Relaxed point defects in Zn2SiO4 (Pbca)

Each is one defect in a periodic cell, named by the atoms that it adds and removes. Nearby atoms may have rearranged, and its site needn't be the most stable one. Unless it was free, the lattice is the bulk crystal's, which may come from another functional.

Sb in place of one Si atom (O64SbSi15Zn32, charge +1), loosely relaxed in r2SCAN:
112
Lattice="-6.1081 0 -9.6776 -6.1081 0 9.6776 -6.1081 10.9046 0" pbc="T T T"
Si -11.388 9.549 -8.495
Zn -9.532 7.185 -7.865
O -11.201 8.182 -7.595
O -9.745 5.3 -7.455
O -11.617 10.755 -7.414
O -7.107 2.721 -6.863
Zn -8.811 1.742 -6.602
Si -6.947 4.109 -6
Zn -10.114 4.731 -5.639
Zn -11.277 10.192 -5.585
O -8.252 4.374 -5.068
O -5.648 4.105 -4.986
O -9.607 9.41 -5.022
O -13.141 9.82 -5.03
O -10.107 6.527 -4.661
O -12.677 6.969 -4.678
O -5.197 1.095 -4.617
O -8.692 1.502 -4.641
Zn -8.314 6.12 -4.062
Zn -7.048 0.694 -4.048
Si -3.875 1.349 -3.696
Si -10.001 1.403 -3.675
Si -11.383 6.832 -3.701
Zn -5.789 3.602 -3.06
Zn -9.466 9.165 -3.057
Zn -11.885 3.733 -3.038
Zn -15.484 9.293 -2.993
O -4.07 2.709 -2.781
O -10.203 2.762 -2.774
O -11.15 8.172 -2.773
O -3.629 0.138 -2.624
O -9.747 0.217 -2.578
O -11.659 5.623 -2.631
O -5.542 5.478 -2.471
O -6.712 0.119 -2.22
O -8.557 5.601 -2.224
O -7.169 2.673 -2.089
O -8.078 8.15 -2.1
O -14.209 8.182 -2.062
Zn -8.822 3.715 -1.803
Zn -12.502 9.157 -1.78
Zn -6.5 9.264 -1.709
Si -14.448 6.83 -1.157
Si -6.958 1.332 -1.147
Si -8.318 6.816 -1.15
Zn -3.983 0.702 -0.797
Zn -11.279 6.155 -0.796
Zn -10.11 0.72 -0.737
Zn -5.182 6.152 -0.639
O -8.245 1.058 -0.192
O -2.148 1.108 -0.198
O -5.64 1.48 -0.197
O -13.145 6.493 -0.241
O -7.042 6.525 -0.18
O -15.734 6.96 -0.165
O -9.633 6.954 -0.199
O -11.762 1.514 -0.148
O -8.702 3.924 0.157
O -2.615 3.965 0.161
O -11.295 4.361 0.179
O -12.672 9.401 0.18
O -6.604 9.442 0.234
O -16.208 9.833 0.228
O -10.067 9.833 0.203
O -5.215 4.351 0.256
Zn -13.151 4.694 0.725
Zn -7.076 4.715 0.799
Zn -14.338 10.171 0.78
Zn -8.245 10.254 0.83
Si -10.002 4.081 1.123
Si -11.364 9.544 1.142
Si -3.893 4.077 1.166
Zn -11.864 1.722 1.828
Zn -5.745 1.718 1.768
Zn -9.487 7.185 1.785
O -4.072 2.731 2.098
O -10.197 2.768 2.116
O -11.17 8.183 2.056
O -9.736 5.301 2.177
O -11.611 10.75 2.217
O -12.814 5.274 2.558
O -6.707 5.288 2.623
O -14.667 10.757 2.605
O -7.121 2.719 2.725
O -14.253 8.217 2.707
O -8.608 10.754 2.665
Zn -12.62 7.166 2.817
O -8.138 8.194 2.765
Zn -8.798 1.715 3.018
Zn -6.467 7.176 3.027
Si -6.92 4.049 3.669
Si -14.417 9.547 3.676
Si -8.335 9.525 3.713
Zn -10.032 4.583 3.953
Zn -11.254 10.245 4.049
O -8.223 4.291 4.624
O -13.111 9.824 4.614
O -5.636 3.943 4.662
O -9.639 9.381 4.704
O -9.892 6.492 4.813
O -12.859 7.004 4.86
O -8.692 1.472 4.998
O -5.186 1.088 5.063
Zn -7.04 0.696 5.614
Zn -8.106 6.04 5.612
Sb -11.343 6.83 5.938
O -11.116 8.328 7.068
O -8.671 5.649 7.418
O -6.705 0.209 7.465
O -7.148 2.775 7.639
Zn -8.855 3.743 7.877
Si -6.956 1.413 8.548

Sb in place of one Si atom (O64SbSi15Zn32, charge -1), loosely relaxed in r2SCAN:
112
Lattice="-6.1081 0 -9.6776 -6.1081 0 9.6776 -6.1081 10.9046 0" pbc="T T T"
Si -11.391 9.56 -8.451
Zn -9.547 7.172 -7.883
O -11.207 8.182 -7.567
O -9.77 5.294 -7.471
O -11.6 10.766 -7.373
O -7.163 2.648 -6.926
Zn -8.873 1.753 -6.593
Si -6.978 4.036 -6.049
Zn -10.143 4.713 -5.67
Zn -11.251 10.191 -5.563
O -5.68 3.9 -5.072
O -8.308 4.249 -5.129
O -9.598 9.375 -5.04
O -13.087 9.828 -5.008
O -10.13 6.487 -4.663
O -12.707 6.933 -4.653
O -5.19 1.08 -4.622
O -8.711 1.475 -4.627
Zn -7.04 0.728 -4.052
Zn -8.317 5.996 -4.058
Si -3.904 1.377 -3.676
Si -11.396 6.81 -3.699
Si -10.007 1.373 -3.647
Zn -5.766 3.849 -3.067
Zn -9.465 9.171 -3.068
Zn -11.893 3.735 -3.037
O -4.116 2.739 -2.775
O -10.201 2.755 -2.769
O -5.56 5.732 -2.753
O -11.158 8.174 -2.794
O -3.666 0.151 -2.613
O -11.622 5.61 -2.612
O -9.758 0.21 -2.531
O -6.692 0.165 -2.221
O -8.614 5.621 -2.198
O -7.117 2.736 -2.095
O -8.114 8.199 -2.062
O -14.164 8.17 -2.019
Zn -8.811 3.716 -1.788
Zn -12.509 9.192 -1.802
Zn -6.477 9.257 -1.632
Si -6.939 1.386 -1.157
Si -14.351 6.794 -1.134
Si -8.305 6.844 -1.141
Zn -5.125 6.405 -0.953
Zn -4 0.693 -0.778
Zn -11.192 6.149 -0.794
Zn -10.105 0.737 -0.697
O -8.231 1.086 -0.21
O -2.168 1.1 -0.19
O -11.787 1.492 -0.152
O -5.64 1.495 -0.175
O -13.037 6.483 -0.217
O -6.991 6.559 -0.233
O -15.615 6.853 -0.123
O -9.587 6.966 -0.137
O -2.575 3.928 0.149
O -11.208 4.314 0.11
O -5.142 4.425 0.123
O -8.609 3.942 0.168
O -12.66 9.443 0.176
O -10.069 9.838 0.237
O -6.624 9.479 0.313
O -16.201 9.865 0.294
Zn -13.081 4.622 0.64
Zn -6.952 4.796 0.719
Zn -14.328 10.188 0.796
Zn -8.262 10.264 0.88
Si -9.94 4.052 1.101
Si -3.888 4.107 1.102
Si -11.369 9.531 1.167
Zn -11.871 1.713 1.827
Zn -5.748 1.698 1.796
Zn -9.501 7.153 1.888
O -10.168 2.699 2.02
O -4.097 2.752 2.046
O -11.205 8.149 2.046
O -9.745 5.255 2.176
O -11.592 10.723 2.27
O -12.819 5.165 2.471
O -6.707 5.28 2.606
O -14.26 8.283 2.592
O -14.661 10.803 2.621
O -7.118 2.697 2.744
O -8.615 10.755 2.713
Zn -12.691 7.084 2.756
O -8.14 8.208 2.819
Zn -8.819 1.754 3.064
Zn -6.473 7.166 3.059
Si -14.424 9.548 3.64
Si -6.949 4.049 3.664
Si -8.305 9.542 3.775
Zn -10.124 4.651 4.005
Zn -11.242 10.144 4.116
O -8.254 4.274 4.6
O -13.013 6.714 4.643
O -13.141 9.821 4.602
O -5.662 3.932 4.661
O -9.945 6.455 4.738
O -9.558 9.45 4.816
O -8.702 1.48 5.035
O -5.192 1.048 5.092
Zn -7.051 0.675 5.616
Zn -8.25 6.092 5.568
Sb -11.454 7.316 5.702
Zn -9.53 9.211 6.883
O -8.52 5.614 7.432
O -6.759 0.183 7.472
O -7.155 2.757 7.637
O -11.032 8.232 7.689
Zn -8.869 3.749 7.861
Si -6.981 1.395 8.547

Sb in place of one Si atom (O64SbSi15Zn32, atomic moments summing to 0.8 μB), loosely relaxed in r2SCAN:
112
Lattice="-6.1081 0 -9.6776 -6.1081 0 9.6776 -6.1081 10.9046 0" pbc="T T T"
Si -11.386 9.556 -8.459
Zn -9.545 7.174 -7.885
O -11.203 8.183 -7.568
O -9.758 5.294 -7.471
O -11.606 10.76 -7.379
O -7.157 2.672 -6.917
Zn -8.862 1.74 -6.608
Si -6.967 4.052 -6.036
Zn -10.128 4.725 -5.662
Zn -11.273 10.172 -5.562
O -5.666 3.953 -5.056
O -8.281 4.3 -5.106
O -9.595 9.387 -5.033
O -13.131 9.819 -5.01
O -10.121 6.5 -4.662
O -12.69 6.945 -4.664
O -5.195 1.071 -4.62
O -8.713 1.486 -4.641
Zn -7.049 0.72 -4.057
Zn -8.323 6.033 -4.058
Si -10.008 1.398 -3.659
Si -3.895 1.36 -3.687
Si -11.387 6.819 -3.698
Zn -5.778 3.75 -3.073
Zn -9.46 9.168 -3.065
Zn -11.897 3.74 -3.043
Zn -15.548 9.273 -2.858
O -4.099 2.725 -2.787
O -10.204 2.771 -2.776
O -11.149 8.174 -2.788
O -5.533 5.638 -2.674
O -3.649 0.144 -2.617
O -11.636 5.619 -2.615
O -9.749 0.232 -2.545
O -6.71 0.144 -2.229
O -8.588 5.612 -2.206
O -7.14 2.71 -2.103
O -8.093 8.181 -2.08
O -14.173 8.175 -2.037
Zn -8.816 3.717 -1.794
Zn -12.496 9.181 -1.798
Zn -6.494 9.266 -1.638
Si -6.948 1.364 -1.163
Si -14.386 6.81 -1.142
Si -8.306 6.835 -1.147
Zn -3.988 0.693 -0.785
Zn -11.226 6.154 -0.789
Zn -5.141 6.254 -0.848
Zn -10.102 0.741 -0.704
O -8.23 1.073 -0.201
O -2.157 1.101 -0.185
O -5.636 1.492 -0.201
O -13.083 6.49 -0.215
O -6.999 6.55 -0.223
O -15.673 6.911 -0.154
O -9.598 6.96 -0.161
O -11.775 1.502 -0.146
O -2.594 3.945 0.147
O -11.244 4.335 0.141
O -8.646 3.933 0.162
O -5.172 4.409 0.165
O -12.662 9.423 0.172
O -10.065 9.833 0.224
O -6.617 9.462 0.298
O -16.206 9.852 0.267
Zn -13.111 4.646 0.676
Zn -7.006 4.773 0.747
Zn -14.328 10.178 0.792
Zn -8.256 10.258 0.873
Si -9.964 4.059 1.111
Si -3.893 4.095 1.12
Si -11.366 9.533 1.154
Zn -11.868 1.714 1.832
Zn -5.76 1.707 1.762
Zn -9.5 7.155 1.846
O -10.178 2.72 2.058
O -4.097 2.741 2.052
O -11.19 8.164 2.056
O -9.737 5.265 2.18
O -11.605 10.739 2.236
O -12.82 5.206 2.509
O -6.705 5.278 2.61
O -14.258 8.252 2.628
O -14.647 10.776 2.62
O -7.119 2.702 2.731
O -8.643 10.739 2.707
Zn -12.665 7.11 2.772
O -8.148 8.19 2.807
Zn -8.805 1.728 3.043
Zn -6.472 7.165 3.046
Si -6.932 4.043 3.662
Si -14.41 9.536 3.657
Si -8.339 9.518 3.761
Zn -10.079 4.606 3.987
Zn -11.241 10.22 4.071
O -8.234 4.269 4.612
O -13.11 9.8 4.611
O -5.646 3.935 4.656
O -12.978 6.851 4.725
O -9.903 6.439 4.766
O -9.621 9.395 4.784
O -8.698 1.465 5.018
O -5.196 1.07 5.087
Zn -7.051 0.67 5.622
Zn -8.176 6.052 5.588
Sb -11.388 7.145 5.793
O -8.569 5.624 7.433
O -6.736 0.193 7.476
O -11.048 8.274 7.466
O -7.151 2.762 7.639
Zn -8.863 3.742 7.859
Si -6.97 1.403 8.552

Bi in place of one Si atom (BiO64Si15Zn32, charge -1), loosely relaxed in r2SCAN:
112
Lattice="-6.1081 0 -9.6776 -6.1081 0 9.6776 -6.1081 10.9046 0" pbc="T T T"
Si -11.392 9.559 -8.418
Zn -9.573 7.165 -7.911
O -9.756 5.291 -7.474
O -11.212 8.175 -7.544
O -11.6 10.754 -7.328
O -7.159 2.636 -6.914
Zn -8.881 1.767 -6.583
Si -6.969 4.031 -6.05
Zn -10.13 4.725 -5.667
Zn -11.245 10.159 -5.521
O -5.67 3.914 -5.072
O -8.292 4.25 -5.125
O -7.108 6.862 -5.118
O -9.558 9.361 -5.037
O -13.107 9.836 -4.973
O -5.182 1.068 -4.618
O -8.717 1.483 -4.616
O -10.15 6.467 -4.645
O -12.715 6.935 -4.642
Zn -7.035 0.749 -4.048
Zn -8.326 5.992 -4.029
Si -3.894 1.357 -3.671
Si -11.409 6.801 -3.683
Si -10.006 1.406 -3.628
Zn -5.768 3.805 -3.056
Zn -9.454 9.146 -3.065
Zn -11.91 3.747 -3.025
O -4.106 2.719 -2.778
O -10.204 2.79 -2.767
O -5.53 5.668 -2.761
O -11.155 8.174 -2.799
Zn -15.616 9.269 -2.695
O -3.663 0.128 -2.612
O -11.645 5.619 -2.58
O -9.757 0.256 -2.5
O -6.701 0.143 -2.227
O -8.621 5.635 -2.174
O -7.133 2.698 -2.115
O -14.161 8.167 -2.01
O -8.128 8.203 -2.018
Zn -8.796 3.73 -1.803
Zn -12.496 9.18 -1.805
Zn -6.511 9.269 -1.579
Si -6.941 1.36 -1.161
Si -14.362 6.781 -1.145
Si -8.327 6.848 -1.092
Zn -5.146 6.418 -0.998
Zn -3.985 0.664 -0.773
Zn -11.188 6.153 -0.754
Zn -10.094 0.75 -0.647
O -8.211 1.053 -0.189
O -2.168 1.087 -0.165
O -5.626 1.489 -0.203
O -13.061 6.456 -0.211
O -6.983 6.562 -0.225
O -15.641 6.849 -0.154
O -11.794 1.478 -0.134
O -9.59 6.942 -0.07
O -8.589 3.903 0.148
O -2.583 3.927 0.141
O -11.2 4.281 0.092
O -5.154 4.416 0.136
O -12.647 9.415 0.167
O -10.058 9.812 0.239
O -16.204 9.867 0.325
O -6.63 9.489 0.356
Zn -13.07 4.578 0.624
Zn -6.96 4.806 0.729
Zn -14.317 10.142 0.826
Zn -8.279 10.242 0.929
Si -9.927 3.998 1.071
Si -3.893 4.104 1.1
Si -11.361 9.507 1.161
Zn -11.871 1.693 1.846
Zn -5.763 1.71 1.75
O -10.15 2.637 1.98
O -4.101 2.749 2.045
Zn -9.562 7.083 2.137
O -11.232 8.146 2.08
O -9.722 5.17 2.161
O -11.59 10.736 2.226
O -12.801 5.144 2.458
O -14.283 8.334 2.499
O -6.719 5.279 2.624
O -14.619 10.812 2.643
O -7.104 2.693 2.746
Zn -12.779 7.065 2.671
O -8.133 8.241 2.829
O -8.657 10.76 2.757
Zn -8.802 1.748 3.07
Zn -6.488 7.166 3.073
Si -14.388 9.536 3.638
Si -6.936 4.037 3.675
Si -8.324 9.545 3.816
Zn -10.093 4.59 3.997
Zn -11.194 10.273 4.058
O -9.816 6.477 4.468
O -8.238 4.225 4.627
O -13.075 9.793 4.584
O -5.647 3.935 4.668
O -9.602 9.429 4.845
O -8.692 1.455 5.041
O -5.194 1.078 5.113
Zn -8.262 6.075 5.535
Zn -7.049 0.65 5.625
Bi -11.442 7.359 5.602
O -8.534 5.618 7.402
O -6.772 0.185 7.482
O -7.158 2.756 7.66
O -11.054 8.309 7.68
Zn -8.876 3.75 7.853
Si -6.988 1.39 8.565

Bi in place of one Si atom (BiO128Si31Zn64, charge +1), relaxed in r2SCAN:
224
Lattice="0 10.9046 -9.6776 0 -10.9046 -9.6776 -12.2162 0 -9.6776" pbc="T T T"
Zn -11.873 1.725 -27.194
O -11.608 -0.145 -26.771
Zn -11.291 -0.7 -24.938
O -9.626 -1.476 -24.366
O -11.763 4.138 -24.35
O -11.316 1.114 -23.969
O -8.698 1.459 -24.043
Zn -7.045 0.675 -23.419
Si -9.989 1.359 -23.053
Si -11.383 -4.061 -23.042
Zn -11.907 -7.141 -22.392
Zn -9.488 -1.724 -22.395
Zn -11.902 3.603 -22.42
O -10.17 2.73 -22.154
O -11.175 -2.713 -22.12
O -11.649 -5.264 -21.964
O -3.636 0.131 -21.972
O -9.753 0.158 -21.971
O -11.668 5.444 -21.787
O -6.702 0.17 -21.574
O -8.126 -2.716 -21.413
O -7.156 2.741 -21.42
Zn -6.445 -1.715 -21.139
Zn -8.841 3.742 -21.141
Si -8.328 -4.069 -20.496
Si -6.955 1.382 -20.501
Zn -4.011 0.707 -20.15
Zn -11.273 -4.732 -20.136
Zn -10.098 0.707 -20.137
Zn -11.287 6.168 -20
O -7.03 -4.367 -19.557
O -8.252 1.094 -19.558
O -2.162 1.108 -19.567
O -11.777 -9.388 -19.495
O -9.628 -3.954 -19.517
O -11.757 1.496 -19.547
O -5.653 1.499 -19.526
O -9.613 6.958 -19.519
O -8.681 -6.987 -19.205
O -11.284 -6.553 -19.19
O -6.583 -1.475 -19.169
O -10.067 -1.065 -19.15
O -8.721 3.983 -19.185
O -3.983 -1.054 -19.123
O -11.325 4.368 -19.091
O -5.205 4.367 -19.133
Zn -7.053 -6.154 -18.587
Zn -8.227 -0.682 -18.551
Zn -7.059 4.749 -18.567
Zn -2.149 -0.644 -18.54
Si -9.988 -6.837 -18.25
Si -5.284 -1.354 -18.191
Si -11.366 -1.346 -18.215
Si -10.006 4.08 -18.183
Si -3.903 4.085 -18.198
Si -11.386 9.555 -18.178
Zn -3.39 -3.698 -17.576
Zn -11.887 1.745 -17.578
Zn -5.772 1.729 -17.553
Zn -9.499 -3.732 -17.531
Zn -9.507 7.177 -17.533
O -10.187 -8.15 -17.252
O -11.18 -2.71 -17.3
O -5.08 -2.716 -17.286
O -10.193 2.722 -17.275
O -4.094 2.744 -17.254
O -11.188 8.185 -17.286
O -9.734 -5.626 -17.188
O -3.646 -5.581 -17.144
O -5.546 -0.153 -17.107
O -11.613 -0.136 -17.142
O -9.749 5.296 -17.119
O -3.65 5.303 -17.133
O -6.701 -5.627 -16.745
O -8.626 -0.183 -16.704
O -2.475 -0.121 -16.71
O -6.705 5.293 -16.732
O -7.113 -8.206 -16.627
O -8.126 -2.728 -16.576
O -2.032 -2.694 -16.593
O -7.157 2.73 -16.599
O -8.14 8.174 -16.583
O -1.001 2.72 -16.525
Zn -8.789 -9.206 -16.345
Zn -6.438 -3.737 -16.335
Zn -0.354 -3.698 -16.309
Zn -8.829 1.715 -16.312
Zn -2.721 1.758 -16.275
Zn -6.465 7.173 -16.285
Si -6.893 -6.87 -15.7
Si -2.231 -1.352 -15.659
Si -6.969 4.076 -15.665
Si -0.852 4.123 -15.684
Si -8.326 9.533 -15.671
Si -8.345 -1.395 -15.636
Zn -10.009 -6.366 -15.413
Zn -3.965 -6.13 -15.305
Zn -5.196 -0.702 -15.271
Zn -11.245 -0.635 -15.309
Zn -4.043 4.722 -15.326
Zn -10.112 4.757 -15.287
O -2.166 4.378 -14.76
O -5.599 -6.964 -14.717
O -8.19 -6.64 -14.732
O -2.132 -6.532 -14.723
O -9.782 -4.441 -14.673
O -3.534 -1.484 -14.686
O -7.054 -1.078 -14.696
O -0.93 -1.071 -14.718
O -5.673 3.946 -14.683
O -11.758 3.974 -14.688
O -8.266 4.367 -14.727
O -7.018 9.818 -14.744
O -9.652 -1.542 -14.639
O -6.511 -3.961 -14.364
O -5.191 -9.845 -14.299
O -3.925 -4.374 -14.289
O -0.468 -3.935 -14.339
O -11.297 1.106 -14.298
O -5.205 1.078 -14.285
O -8.703 1.506 -14.343
O -2.602 1.5 -14.316
O -10.091 6.541 -14.306
O -4.059 6.525 -14.346
O -6.627 6.956 -14.32
Zn -8.065 -4.884 -13.757
Zn -2.262 6.122 -13.754
Zn -2.086 -4.757 -13.715
Zn -7.056 0.723 -13.727
Zn -0.956 0.696 -13.722
Zn -8.257 6.146 -13.734
Bi -11.338 -4.023 -13.485
Si -3.892 -9.557 -13.362
Si -5.228 -4.092 -13.365
Si -10.004 1.436 -13.366
Si -5.321 6.823 -13.36
Si -3.906 1.368 -13.347
Zn -5.773 -7.214 -12.746
Zn -3.371 -1.73 -12.722
Zn -5.78 3.725 -12.708
Zn -3.395 9.158 -12.744
Zn -9.36 -1.566 -12.637
O -10.208 2.797 -12.472
O -4.105 -8.215 -12.424
O -5.042 -2.755 -12.422
O -4.101 2.724 -12.431
O -5.082 8.176 -12.447
O -5.531 -5.321 -12.32
O -3.657 0.147 -12.283
O -9.74 0.263 -12.258
O -5.532 5.609 -12.284
O -11.093 -2.482 -12.187
O -8.675 -5.25 -11.958
O -2.459 -5.303 -11.887
O -6.734 0.127 -11.899
O -0.598 0.136 -11.9
O -8.579 5.624 -11.892
O -2.463 5.607 -11.909
O -7.154 2.694 -11.774
O -1.071 2.684 -11.764
O -1.986 8.158 -11.789
O -1.041 -8.123 -11.713
O -8.095 -2.716 -11.748
O -2.015 -2.737 -11.737
Zn -2.76 -7.178 -11.476
Zn -6.388 -1.738 -11.455
Zn -0.333 -1.737 -11.465
Zn -8.81 3.738 -11.501
Zn -2.73 3.72 -11.462
Zn -0.428 9.288 -11.376
Si -0.857 -9.483 -10.809
Si -8.336 -4.073 -10.849
Si -2.216 -4.089 -10.816
Si -0.854 1.342 -10.825
Si -6.96 1.351 -10.833
Si -2.216 6.823 -10.835
Zn -5.169 -4.78 -10.479
Zn -5.18 6.168 -10.451
Zn -3.991 0.679 -10.446
Zn -10.117 0.751 -10.418
O -7.03 -4.42 -9.949
O -0.919 -4.376 -9.863
O -3.532 -3.976 -9.859
O -8.248 1.074 -9.875
O -2.145 1.06 -9.879
O -5.645 1.478 -9.876
O -0.936 6.546 -9.87
O -3.524 6.969 -9.877
O -2.611 -6.959 -9.503
O -6.581 -1.504 -9.497
O -0.458 -1.481 -9.499
O -10.109 -1.053 -9.466
O -3.98 -1.103 -9.455
O -2.6 3.974 -9.506
O -5.198 4.384 -9.472
O -0.504 9.449 -9.435
Zn -0.925 -6.224 -8.981
Zn -8.242 -0.721 -8.918
Zn -2.127 -0.726 -8.882
Zn -0.964 4.748 -8.872
Si -5.284 -1.376 -8.517
Si -3.901 4.103 -8.529
Zn -3.456 -3.724 -7.895
Zn -5.739 1.713 -7.914
O -5.11 -2.724 -7.585
O -4.09 2.754 -7.603
O -5.515 -0.157 -7.454
O -0.608 -5.636 -7.146
O -8.571 -0.175 -7.082
O -2.457 -0.102 -7.063
O -0.599 5.325 -7.053
Zn -0.463 -3.733 -6.96
O -2.064 -2.634 -7.04
O -1.03 2.759 -6.928
Zn -2.714 1.768 -6.627
Si -2.201 -1.334 -6.017
Si -0.836 4.102 -5.991
Zn -5.157 -0.712 -5.626
O -0.891 -1.061 -5.084
O -3.493 -1.5 -5.035
O -0.781 -3.864 -4.926
O -2.591 1.499 -4.654
Zn -0.934 0.715 -4.073
O -0.603 0.226 -2.221

Bi in place of one Si atom (BiO128Si31Zn64, atomic moments summing to 0.9 μB), loosely relaxed in r2SCAN:
224
Lattice="0 10.9046 -9.6776 0 -10.9046 -9.6776 -12.2162 0 -9.6776" pbc="T T T"
Zn -11.873 1.71 -27.19
O -11.602 -0.144 -26.724
Zn -11.272 -0.713 -24.902
O -11.768 3.999 -24.405
O -9.607 -1.495 -24.336
O -11.305 1.087 -23.954
O -8.697 1.456 -24.021
Zn -7.045 0.674 -23.406
Si -11.376 -4.067 -23.028
Si -9.993 1.368 -23.032
Zn -11.906 -7.143 -22.383
Zn -9.482 -1.721 -22.362
Zn -11.878 3.733 -22.415
O -11.169 -2.715 -22.109
O -10.187 2.736 -22.134
O -3.654 0.112 -21.969
O -11.653 5.589 -21.977
O -11.633 -5.267 -21.947
O -9.745 0.164 -21.949
O -6.703 0.151 -21.562
O -8.126 -2.723 -21.389
O -7.158 2.716 -21.414
Zn -6.441 -1.73 -21.123
Zn -8.839 3.739 -21.137
Si -8.32 -4.075 -20.465
Si -6.954 1.365 -20.488
Zn -11.25 6.244 -20.195
Zn -11.252 -4.728 -20.116
Zn -10.083 0.704 -20.115
Zn -4.012 0.681 -20.143
O -2.176 1.103 -19.558
O -11.791 -9.404 -19.493
O -7.006 -4.369 -19.548
O -9.61 -3.96 -19.474
O -8.24 1.073 -19.531
O -11.742 1.498 -19.538
O -5.648 1.485 -19.518
O -9.569 6.918 -19.498
O -8.652 -6.985 -19.203
O -11.255 -6.57 -19.214
O -8.69 3.963 -19.172
O -11.279 4.413 -19.156
O -6.586 -1.484 -19.149
O -10.06 -1.076 -19.131
O -3.989 -1.065 -19.103
O -5.201 4.352 -19.141
Zn -7.028 -6.154 -18.576
Zn -7.043 4.751 -18.564
Zn -8.231 -0.704 -18.505
Zn -2.164 -0.636 -18.507
Si -9.971 -6.869 -18.255
Si -11.363 -1.367 -18.205
Si -5.289 -1.363 -18.169
Si -9.999 4.099 -18.205
Si -3.902 4.076 -18.202
Si -11.382 9.559 -18.129
Zn -3.386 -3.7 -17.553
Zn -11.883 1.74 -17.577
Zn -9.509 -3.773 -17.451
Zn -5.781 1.725 -17.548
Zn -9.503 7.176 -17.541
O -10.168 -8.215 -17.314
O -11.196 -2.733 -17.291
O -5.081 -2.72 -17.257
O -10.201 2.739 -17.287
O -4.103 2.737 -17.257
O -9.732 -5.675 -17.179
O -11.173 8.189 -17.242
O -3.639 -5.582 -17.124
O -5.554 -0.156 -17.091
O -11.611 -0.148 -17.137
O -9.746 5.295 -17.115
O -3.658 5.3 -17.143
O -6.702 -5.624 -16.729
O -8.65 -0.178 -16.665
O -2.501 -0.138 -16.676
O -6.699 5.282 -16.722
O -7.107 -8.206 -16.619
O -8.13 -2.705 -16.558
O -2.028 -2.712 -16.558
O -7.161 2.718 -16.581
O -1.04 2.682 -16.579
O -8.134 8.173 -16.575
Zn -8.791 -9.199 -16.324
Zn -6.452 -3.733 -16.301
Zn -0.343 -3.714 -16.298
Zn -8.848 1.729 -16.301
Zn -2.746 1.748 -16.257
Zn -6.467 7.167 -16.283
Si -6.905 -6.869 -15.684
Si -6.969 4.069 -15.653
Si -0.857 4.07 -15.709
Si -8.351 -1.388 -15.593
Si -2.229 -1.366 -15.628
Si -8.315 9.524 -15.648
Zn -10.039 -6.316 -15.355
Zn -3.968 -6.142 -15.291
Zn -5.189 -0.71 -15.258
Zn -11.23 -0.627 -15.307
Zn -4.043 4.72 -15.331
Zn -10.11 4.762 -15.289
O -2.182 4.305 -14.789
O -5.601 -6.973 -14.709
O -8.195 -6.662 -14.715
O -2.126 -6.535 -14.725
O -9.774 -4.452 -14.718
O -3.534 -1.5 -14.658
O -7.043 -1.076 -14.68
O -0.926 -1.08 -14.694
O -5.671 3.935 -14.675
O -11.754 3.979 -14.681
O -8.266 4.363 -14.716
O -7.005 9.804 -14.721
O -9.646 -1.515 -14.572
O -5.191 -9.856 -14.295
O -3.929 -4.379 -14.285
O -6.522 -3.977 -14.337
O -0.46 -3.946 -14.326
O -11.301 1.095 -14.27
O -5.203 1.073 -14.268
O -8.707 1.508 -14.326
O -2.604 1.479 -14.302
O -10.084 6.537 -14.291
O -4.057 6.492 -14.327
O -6.626 6.943 -14.314
Zn -8.134 -4.861 -13.761
Zn -2.089 -4.758 -13.719
Zn -7.057 0.719 -13.713
Zn -0.944 0.713 -13.723
Zn -2.239 6.031 -13.732
Zn -8.255 6.136 -13.711
Bi -11.37 -3.72 -13.608
Si -3.895 -9.569 -13.354
Si -5.232 -4.106 -13.354
Si -5.319 6.806 -13.354
Si -10.004 1.435 -13.342
Si -3.903 1.353 -13.328
Zn -3.385 9.135 -12.756
Zn -5.789 -7.219 -12.741
Zn -3.368 -1.746 -12.694
Zn -5.769 3.713 -12.704
Zn -9.416 -1.576 -12.498
O -10.205 2.804 -12.461
O -4.11 -8.222 -12.427
O -5.038 -2.769 -12.409
O -4.09 2.711 -12.41
O -5.083 8.163 -12.443
O -5.493 -5.34 -12.306
O -3.659 0.134 -12.263
O -5.549 5.598 -12.273
O -9.738 0.281 -12.219
O -8.572 -5.278 -11.921
O -2.438 -5.31 -11.888
O -11.032 -2.525 -11.85
O -6.721 0.132 -11.885
O -0.59 0.152 -11.898
O -8.58 5.626 -11.87
O -2.5 5.601 -11.884
O -7.144 2.693 -11.759
O -1.033 2.714 -11.758
O -1.991 8.171 -11.77
O -1.045 -8.139 -11.716
O -8.067 -2.723 -11.719
O -1.996 -2.745 -11.73
Zn -2.765 -7.184 -11.486
Zn -0.328 -1.721 -11.473
Zn -8.803 3.737 -11.494
Zn -6.38 -1.734 -11.449
Zn -2.711 3.704 -11.439
Zn -0.413 9.281 -11.299
Si -0.87 -9.496 -10.803
Si -8.291 -4.086 -10.823
Si -2.195 -4.099 -10.811
Si -6.949 1.352 -10.817
Si -0.833 1.365 -10.828
Si -2.207 6.827 -10.832
Zn -5.152 -4.782 -10.473
Zn -5.154 6.164 -10.453
Zn -3.973 0.692 -10.43
Zn -10.107 0.763 -10.368
O -6.985 -4.398 -9.904
O -0.903 -4.393 -9.857
O -3.514 -3.98 -9.861
O -8.232 1.071 -9.855
O -2.125 1.072 -9.881
O -5.633 1.483 -9.861
O -0.903 6.552 -9.903
O -3.507 6.969 -9.854
O -2.614 -6.967 -9.513
O -6.565 -1.487 -9.485
O -0.444 -1.481 -9.507
O -2.565 3.98 -9.483
O -5.169 4.384 -9.461
O -3.964 -1.093 -9.439
O -10.099 -1.037 -9.408
O -0.513 9.462 -9.363
Zn -0.905 -6.272 -9.01
Zn -8.224 -0.721 -8.882
Zn -2.105 -0.726 -8.867
Zn -0.9 4.782 -8.916
Si -5.269 -1.369 -8.504
Si -3.872 4.106 -8.516
Zn -3.455 -3.727 -7.898
Zn -5.731 1.717 -7.897
O -5.108 -2.725 -7.579
O -4.073 2.753 -7.596
O -5.497 -0.154 -7.435
O -0.609 -5.697 -7.181
O -2.059 -2.593 -7.125
O -0.587 5.311 -7.062
Zn -0.5 -3.785 -6.98
O -8.554 -0.174 -7.047
O -2.434 -0.09 -7.047
O -1.016 2.741 -6.907
Zn -2.707 1.769 -6.612
Si -2.187 -1.351 -6.032
Si -0.828 4.096 -5.992
Zn -5.15 -0.728 -5.608
O -0.876 -1.097 -5.086
O -0.911 -3.968 -5.039
O -3.478 -1.524 -5.046
O -2.588 1.481 -4.64
Zn -0.94 0.675 -4.06
O -0.636 0.204 -2.206
